Relaxed structures: F-43m InSb(110) on Immm RbO(011)

2 cells of InSb(110) on 3 of RbO(011), with [1-12] along [31-1]; the film is strained by −0.3% and −4.9% in the plane and +2.6% along its normal. The learned potential PET-MAD placed the film on the substrate, for up to three pairs of terminations. DFT then relaxed up to 6 Å on each side of the interface, with the rest of the substrate held and the rest of the film rigid, and the same atoms of each slab alone.

The interface (20 In, 24 O, 24 Rb and 20 Sb atoms), relaxed in r2SCAN+rVV10:
88
Lattice="-6.21 -4.6033 0 6.21 -4.6033 0 0 0 56" pbc="T T F"
Rb -0.013 -7.579 7.556
Rb -2.083 -2.975 7.556
Rb 2.057 -2.975 7.556
O -4.156 -4.752 8.111
O -0.016 -4.752 8.111
O 4.124 -4.752 8.111
O -4.157 -3.763 9.259
O -0.017 -3.763 9.259
O 4.123 -3.763 9.259
Rb -2.082 -5.559 9.801
Rb 2.059 -5.559 9.801
Rb -0.011 -0.956 9.801
Rb -4.14 -3.698 12.123
Rb 0 -3.698 12.123
Rb 4.14 -3.698 12.123
O -2.07 -5.503 12.659
O 2.07 -5.503 12.659
O 0 -0.9 12.659
O 0 -9.127 13.815
O -2.07 -4.524 13.815
O 2.07 -4.524 13.815
Rb 0 -6.329 14.352
Rb -2.07 -1.726 14.352
Rb 2.07 -1.725 14.352
Rb 0 -9.058 16.663
Rb -2.07 -4.454 16.663
Rb 2.07 -4.454 16.663
O 0 -6.26 17.2
O -2.07 -1.656 17.2
O 2.07 -1.656 17.2
O -4.14 -5.28 18.356
O 0 -5.28 18.356
O 4.14 -5.28 18.356
Rb -2.07 -7.083 18.906
Rb 2.074 -7.08 18.909
Rb 0.004 -2.48 18.906
Rb -4.11 -5.199 21.227
Rb 0.043 -5.218 21.233
Rb 4.176 -5.226 21.232
O 2.125 -7.058 21.81
O -2.044 -7.041 21.756
O 0.032 -2.46 21.78
O -2.043 -6.009 22.829
O 0.036 -1.421 22.84
O 2.125 -6.027 22.876
Rb 0.01 -7.772 23.527
Rb 2.106 -3.194 23.513
Rb -1.99 -3.213 23.617
Sb 0.598 -5.268 26.511
Sb 0.604 -0.734 26.506
In 1.959 -7.599 27.3
In 1.986 -3 27.408
In -0.583 -5.232 29.104
In -0.57 -0.669 29.102
Sb -2.227 -2.949 29.224
Sb -2.169 -7.561 29.264
Sb 0.844 -5.266 31.561
In -3.781 -2.966 31.562
In 2.429 -2.966 31.562
Sb 0.844 -0.663 31.561
In -0.676 -5.268 33.929
Sb -2.261 -2.965 33.929
Sb 3.949 -2.965 33.929
In -0.676 -0.664 33.929
Sb 0.844 -5.266 36.296
In -3.781 -2.966 36.297
In 2.429 -2.966 36.297
Sb 0.844 -0.663 36.296
In -0.676 -5.268 38.664
Sb -2.261 -2.965 38.664
Sb 3.949 -2.965 38.664
In -0.676 -0.664 38.664
Sb 0.844 -5.266 41.032
In -3.781 -2.966 41.032
In 2.429 -2.966 41.032
Sb 0.844 -0.663 41.032
In -0.676 -5.268 43.399
Sb -2.261 -2.965 43.399
Sb 3.949 -2.965 43.399
In -0.676 -0.664 43.399
Sb 0.892 -5.274 45.721
Sb 0.892 -0.671 45.721
In -3.712 -2.973 45.839
In 2.498 -2.973 45.839
In -1.152 -5.267 47.605
In 5.058 -5.267 47.605
Sb -2.504 -2.967 48.423
Sb 3.706 -2.967 48.423

The strained slab of F-43m InSb(110) alone (20 In and 20 Sb atoms), relaxed in r2SCAN+rVV10:
40
Lattice="-6.21 -4.6033 0 6.21 -4.6033 0 0 0 35.84" pbc="T T F"
Sb 0.606 -5.27 6.97
Sb 0.606 -0.667 6.97
In 1.979 -7.571 7.785
In 1.979 -2.968 7.785
In -0.577 -5.271 9.551
In -0.577 -0.668 9.551
Sb -2.192 -7.573 9.686
Sb -2.192 -2.969 9.686
Sb 0.857 -5.266 12.001
In -3.768 -2.966 12.002
In 2.442 -2.966 12.002
Sb 0.857 -0.663 12.001
In -0.663 -5.267 14.369
Sb -2.248 -2.965 14.369
Sb 3.962 -2.965 14.369
In -0.663 -0.664 14.369
Sb 0.857 -5.266 16.736
In -3.768 -2.966 16.736
In 2.442 -2.966 16.736
Sb 0.857 -0.663 16.736
In -0.663 -5.267 19.104
Sb -2.248 -2.965 19.104
Sb 3.962 -2.965 19.104
In -0.663 -0.664 19.104
Sb 0.857 -5.266 21.471
In -3.768 -2.966 21.471
In 2.442 -2.966 21.471
Sb 0.857 -0.663 21.471
In -0.663 -5.267 23.839
Sb -2.248 -2.965 23.839
Sb 3.962 -2.965 23.839
In -0.663 -0.664 23.839
Sb 0.905 -5.274 26.161
Sb 0.905 -0.671 26.161
In -3.699 -2.973 26.278
In 2.511 -2.973 26.278
In -1.139 -5.266 28.045
In 5.071 -5.266 28.045
Sb -2.491 -2.967 28.863
Sb 3.719 -2.967 28.863
